Relaxed surfaces of TlNCaPm2 (P4/mmm)

Miller indices refer to the conventional cell with roughly a = 4.9 Å, c = 5.0 Å. A slab's termination, or an adsorbate's site, needn't be the most stable one. Unless it was free, the lattice is the bulk crystal's, which may come from another functional.

A (001) slab (3 Ca, 3 N, 6 Pm and 3 Tl atoms), relaxed in r2SCAN+rVV10 with the first 5 atoms held:
15
Lattice="4.9757 0 0 0 4.9757 0 0 0 27.5426" pbc="T T F"
Tl 0 0 12.565
Ca 2.488 2.488 12.565
Pm 2.488 0 14.978
Pm 0 2.488 14.978
N 2.488 2.488 14.978
Ca 2.488 2.488 7.7
Tl 0 0 8.106
N 2.488 2.488 10.124
Pm 2.488 0 10.177
Pm 0 2.488 10.177
Tl 0 0 17.408
Ca 2.488 2.488 17.392
N 2.488 2.488 19.748
Pm 2.488 0 19.824
Pm 0 2.488 19.824

A (101) slab (10 Ca, 10 N, 20 Pm and 10 Tl atoms), relaxed in r2SCAN+rVV10:
50
Lattice="6.931 0 0 0 9.9515 0 0 0 32.7994" pbc="T T F"
Pm 2.003 7.464 8.139
Ca 4.394 2.488 8.16
Pm 6.777 0.074 9.394
Pm 6.777 4.902 9.394
N 0.156 7.464 9.4
N 6.419 2.488 9.464
Tl 3.294 5.025 9.638
Tl 3.294 9.902 9.638
Ca 1.644 2.488 11.01
Pm 4.989 7.464 11.045
Pm 5.135 2.488 11.426
Ca 1.47 7.464 11.365
Pm 3.22 4.977 12.945
Tl 6.711 4.988 12.925
N 3.306 7.464 12.918
Tl 6.711 9.939 12.925
Pm 3.22 9.95 12.945
N 3.185 2.488 12.961
Pm 1.407 2.488 14.625
Ca 5.002 7.464 14.604
Ca 4.855 2.488 14.733
Pm 1.538 7.464 14.725
Tl 3.146 0 16.4
Pm 6.611 0 16.4
N 6.579 2.488 16.415
Tl 3.146 4.976 16.4
Pm 6.611 4.976 16.4
N 6.644 7.464 16.384
Pm 4.753 2.488 18.075
Ca 1.437 7.464 18.066
Ca 1.29 2.488 18.195
Pm 4.884 7.464 18.175
N 3.106 7.464 19.838
Pm 3.071 0.001 19.854
Tl 6.512 0.013 19.875
N 2.985 2.488 19.881
Pm 3.071 4.975 19.854
Tl 6.512 4.963 19.875
Ca 4.822 2.488 21.434
Pm 1.157 7.464 21.373
Pm 1.302 2.488 21.755
Ca 4.647 7.464 21.79
Tl 2.998 0.049 23.161
Tl 2.998 4.927 23.161
N 6.804 7.464 23.335
N 6.135 2.488 23.4
Pm 6.446 5.049 23.405
Pm 6.446 9.878 23.405
Ca 1.898 7.464 24.639
Pm 4.288 2.488 24.661
